Relaxed crystal structures

LiAlGeO4 (I-4), relaxed in r2SCAN:
{"group": "I-4", "cell": {"a": 4.56, "c": 8.153}, "sites": [["Li", "2a", 0, 0, 0], ["Ge", "2b", 0, 0, 0.5], ["Al", "2c", 0, 0.5, 0.25], ["O", "8g", 0.1881, 0.2593, 0.3807]]}

Li3BO3 (R3m), relaxed in r2SCAN:
{"group": "R3m", "cell": {"a": 8.304, "c": 3.074}, "sites": [["B", "3a", 0, 0, 0], ["O", "9b", 0.0961, 0.9039, -0.0104], ["Li", "9b", 0.1758, 0.8242, 0.5076]]}

Li2ZnO2 (C2), relaxed in r2SCAN:
{"group": "C2", "cell": {"a": 5.374, "b": 4.833, "c": 3.823, "beta": 80.68}, "sites": [["Zn", "2b", 0, 0.25, 0.5], ["Li", "4c", 0.366, 0.1995, 0.8073], ["O", "4c", 0.2939, 0.0415, 0.2824]]}

Li3BO3 (R3m), relaxed in PBE0:
{"group": "R3m", "cell": {"a": 8.295, "c": 3.085}, "sites": [["B", "3a", 0, 0, 0], ["O", "9b", 0.0959, 0.9041, -0.0101], ["Li", "9b", 0.1755, 0.8245, 0.5089]]}

Li2BeGeO4 (I-4), relaxed in PBE0:
{"group": "I-4", "cell": {"a": 4.37, "c": 7.798}, "sites": [["Li", "2a", 0, 0, 0], ["Ge", "2b", 0, 0, 0.5], ["Be", "2c", 0, 0.5, 0.25], ["Li", "2d", 0, 0.5, 0.75], ["O", "8g", 0.1993, 0.2606, 0.3699]]}
